Relaxed point defects in SmNb2N4 (Pnma)

Each is one defect in a periodic cell, named by the atoms that it adds and removes. Nearby atoms may have rearranged, and its site needn't be the most stable one. Unless it was free, the lattice is the bulk crystal's, which may come from another functional.

One N vacancy (N47Nb24Sm12), relaxed in r2SCAN:
83
Lattice="0 -9.3881 0 -9.6186 0 0 0 0 -11.2175" pbc="T T T"
N -3.656 -8.606 -10.954
N -3.645 -5.461 -10.938
N -3.645 -2.363 -10.938
N -0.794 -8.606 -10.407
N -0.751 -5.465 -10.364
N -0.751 -2.358 -10.364
Nb -8.844 -3.912 -10.051
Nb -5.544 -8.606 -10.032
Nb -8.895 -7.129 -10.03
Nb -5.533 -5.49 -10.038
Nb -5.533 -2.333 -10.038
Nb -8.895 -0.694 -10.03
Sm -2.452 -7.037 -9.481
Sm -2.452 -0.786 -9.481
N -7.581 -5.448 -9.385
Sm -2.411 -3.912 -9.43
N -7.581 -2.375 -9.385
N -7.549 -8.606 -9.313
N -4.993 -7.045 -8.771
N -4.993 -0.778 -8.771
N -5.017 -3.912 -8.735
N -0.183 -7.061 -8.046
N -0.179 -3.912 -8.042
N -0.183 -0.763 -8.046
N -2.77 -8.606 -7.469
N -2.729 -5.508 -7.465
N -2.729 -2.315 -7.465
Sm -7.227 -7.029 -7.398
Sm -7.227 -0.794 -7.398
Sm -7.238 -3.912 -7.35
Nb -0.942 -8.606 -6.809
Nb -4.107 -6.895 -6.764
Nb -0.68 -5.487 -6.8
Nb -4.074 -3.912 -6.81
Nb -0.68 -2.336 -6.8
Nb -4.107 -0.928 -6.764
N -5.606 -8.606 -6.464
N -5.585 -5.506 -6.446
N -5.585 -2.318 -6.446
N -8.433 -5.512 -5.88
N -8.433 -2.311 -5.88
N -1.07 -7.101 -5.329
N -1.108 -3.912 -5.339
N -1.07 -0.723 -5.329
N -4.049 -7.078 -4.791
N -3.991 -3.912 -4.766
N -4.049 -0.745 -4.791
Nb -5.606 -8.606 -4.505
Nb -8.813 -3.912 -4.479
Nb -5.511 -5.366 -4.402
Nb -5.511 -2.457 -4.402
Nb -8.861 -6.908 -4.302
Nb -8.861 -0.916 -4.302
Sm -2.351 -5.478 -3.869
Sm -2.351 -2.346 -3.869
Sm -2.38 -8.606 -3.839
N -6.835 -7.068 -3.758
N -6.835 -0.756 -3.758
N -6.864 -3.912 -3.661
N -9.336 -8.606 -3.195
N -9.408 -5.465 -3.128
N -9.408 -2.358 -3.128
N -4.578 -5.482 -2.467
N -4.578 -2.342 -2.467
N -4.614 -8.606 -2.428
N -2.032 -7.021 -1.876
N -2.032 -0.802 -1.876
N -1.989 -3.912 -1.846
Sm -7.135 -8.606 -1.743
Sm -7.16 -5.469 -1.722
Sm -7.16 -2.354 -1.722
Nb -0.672 -8.606 -1.216
Nb -4.063 -7.064 -1.191
Nb -4.044 -3.912 -1.158
Nb -4.063 -0.76 -1.191
Nb -0.751 -5.538 -1.13
Nb -0.751 -2.285 -1.13
N -8.843 -7.01 -0.833
N -8.862 -3.912 -0.812
N -8.843 -0.814 -0.833
N -5.946 -7.027 -0.269
N -5.93 -3.912 -0.277
N -5.946 -0.796 -0.269
